Relaxed crystal structures

LaCoN2 (P4/nmm), relaxed in r2SCAN:
{"group": "P4/nmm", "origin": 2, "cell": {"a": 3.746, "c": 7.407}, "sites": [["La", "2c", 0.25, 0.25, 0.8151], ["Co", "2c", 0.25, 0.25, 0.406], ["N", "2b", 0.75, 0.25, 0.5], ["N", "2c", 0.25, 0.25, 0.1491]]}

Re2CoOs (Cmcm), relaxed in r2SCAN:
{"group": "Cmcm", "cell": {"a": 5.34, "b": 9.311, "c": 4.283}, "sites": [["Co", "4c", 0, 0.3338, 0.25], ["Os", "4c", 0, 0.832, 0.25], ["Re", "8g", 0.2525, 0.0849, 0.25]]}

Re2OsCu (Cmcm), relaxed in r2SCAN:
{"group": "Cmcm", "cell": {"a": 5.35, "b": 9.372, "c": 4.372}, "sites": [["Cu", "4c", 0, 0.3335, 0.25], ["Os", "4c", 0, 0.8269, 0.25], ["Re", "8g", 0.2536, 0.0842, 0.25]]}

ReCoOs2 (Pmmn), relaxed in r2SCAN:
{"group": "Pmmn", "origin": 2, "cell": {"a": 5.388, "b": 4.254, "c": 4.633}, "sites": [["Co", "2a", 0.25, 0.25, 0.6657], ["Re", "2b", 0.25, 0.75, 0.3378], ["Os", "4f", -0.0021, 0.25, 0.1742]]}

ReCoOs2 (Cmcm), relaxed in r2SCAN:
{"group": "Cmcm", "cell": {"a": 5.37, "b": 9.225, "c": 4.253}, "sites": [["Co", "4c", 0, 0.333, 0.25], ["Re", "4c", 0, 0.8304, 0.25], ["Os", "8g", 0.2555, 0.0852, 0.25]]}
